Relaxed point defects in AlSiP (R3m)

Each is one defect in a periodic cell, named by the atoms that it adds and removes. Nearby atoms may have rearranged, and its site needn't be the most stable one. Unless it was free, the lattice is the bulk crystal's, which may come from another functional.

Mg in place of one Al atom (Al15MgP16Si16, charge +1), relaxed in r2SCAN:
48
Lattice="9.6408 -3.3397 0 1.9282 10.019 0 0 4.4529 9.5629" pbc="T T T"
Al 7.748 -0.004 0.029
Al 5.811 3.326 0.031
Al 9.625 3.29 0.048
Al 1.969 3.38 0.022
Al 3.89 6.64 0.031
Al 3.942 0.004 0.061
Al 7.67 6.682 0.063
Mg 1.972 9.975 0.345
P 9.694 -1.002 0.845
P 3.878 2.234 0.845
P 9.528 5.492 0.817
P 4.046 8.815 0.849
P 5.861 -1.118 0.889
P 7.707 2.189 0.854
P 5.785 5.523 0.856
P 1.954 5.585 0.851
Al 9.612 5.603 3.149
Al 9.655 -1.092 3.199
Al 3.874 2.246 3.206
Al 7.705 2.256 3.206
Al 1.942 5.603 3.199
Al 5.782 5.585 3.205
Al 3.887 8.902 3.187
Al 7.715 8.932 3.248
P 1.931 3.376 4.023
P 5.786 3.365 4.029
P 9.642 3.386 3.975
P 3.862 6.695 4.033
P 7.706 6.704 4.032
P 1.929 10.031 3.972
P 5.788 10.048 4.038
P 7.762 0.049 4.091
Si 9.613 3.411 6.246
Si 1.985 3.277 6.329
Si 5.753 3.336 6.299
Si 3.842 6.682 6.301
Si 7.678 6.661 6.305
Si 1.892 10.004 6.26
Si 5.748 10.005 6.311
Si 9.506 9.952 6.406
Si 9.603 1.084 6.55
Si 7.672 4.448 7.103
Si 3.87 4.482 7.124
Si 9.613 7.729 7.119
Si 1.927 7.801 7.089
Si 5.769 7.79 7.101
Si 3.814 11.087 7.106
Si 7.625 11.166 7.135

Mg in place of one Al atom (Al31MgP32Si32, charge -1), relaxed in r2SCAN:
96
Lattice="7.7127 -4.4529 -9.5629 0 8.9058 -9.5629 7.7127 4.4529 9.5629" pbc="T T T"
P 7.711 4.447 -15.12
Si 7.715 4.454 -12.824
Si 7.714 2.203 -12.071
Si 5.769 5.572 -12.071
Si 9.66 5.573 -12.066
Al 5.785 -1.104 -9.563
Al 3.875 2.234 -9.552
Al 7.714 2.233 -9.595
Al 11.552 2.235 -9.553
Al 1.939 5.555 -9.564
Al 5.795 5.556 -9.595
Al 9.636 5.559 -9.593
Al 3.87 8.898 -9.564
Al 7.714 8.881 -9.552
Al 11.56 8.901 -9.565
P 7.715 4.451 -8.861
P 7.714 -2.227 -8.741
P 5.796 1.117 -8.726
P 9.631 1.116 -8.727
P 3.866 4.457 -8.725
P 11.565 4.459 -8.726
P 1.931 7.789 -8.743
P 5.784 7.777 -8.728
P 9.645 7.781 -8.727
P 13.497 7.79 -8.745
Al 7.713 -2.23 -6.38
Al 5.803 1.1 -6.364
Al 9.624 1.098 -6.365
Al 3.853 4.472 -6.364
Mg 7.712 4.451 -6.401
Al 11.572 4.472 -6.364
Al 1.927 7.792 -6.382
Al 5.764 7.781 -6.366
Al 9.661 7.779 -6.365
Al 13.496 7.79 -6.384
P 5.779 -1.128 -5.568
P 9.649 -1.129 -5.568
P 3.864 2.227 -5.566
P 11.565 2.225 -5.568
P 1.913 5.563 -5.568
P 13.514 5.561 -5.569
P 3.85 8.914 -5.568
P 7.714 8.894 -5.567
P 11.577 8.915 -5.568
P 7.715 2.134 -5.521
P 5.709 5.607 -5.523
P 9.718 5.605 -5.523
Si 5.782 -1.11 -3.281
Si 9.644 -1.112 -3.282
Si 3.859 2.229 -3.276
Si 7.713 2.198 -3.265
Si 11.564 2.229 -3.277
Si 1.929 5.563 -3.281
Si 5.762 5.579 -3.268
Si 9.662 5.578 -3.267
Si 13.496 5.563 -3.281
Si 3.86 8.908 -3.281
Si 7.713 8.899 -3.277
Si 11.564 8.906 -3.281
Si 3.855 -0.001 -2.489
Si 7.715 -0.02 -2.467
Si 11.572 -0.001 -2.49
Si 1.929 3.333 -2.487
Si 5.791 3.339 -2.493
Si 9.635 3.339 -2.489
Si 13.496 3.334 -2.488
Si 3.846 6.683 -2.468
Si 7.714 6.667 -2.491
Si 11.581 6.681 -2.467
Si 5.79 10.015 -2.489
Si 9.638 10.015 -2.489
Al 0.003 -0.002 -0.004
Al 1.933 3.348 0
Al 5.784 3.336 -0.011
Al 9.641 3.335 -0.008
Al 7.714 6.673 -0.01
Al 5.781 10.008 -0.002
P 3.857 2.223 0.827
P 7.711 2.217 0.824
P 11.571 2.225 0.826
P 5.779 5.566 0.825
P 9.647 5.566 0.826
P 7.715 8.9 0.826
Al 3.853 2.222 3.185
Al 7.713 2.214 3.182
Al 11.573 2.223 3.184
Al 5.778 5.567 3.183
Al 9.65 5.567 3.184
Al 7.714 8.904 3.183
P 5.787 3.335 3.994
P 9.641 3.335 3.995
P 7.714 6.672 3.995
Si 5.784 3.339 6.286
Si 9.641 3.339 6.287
Si 7.712 6.68 6.287
Si 7.713 4.449 7.074
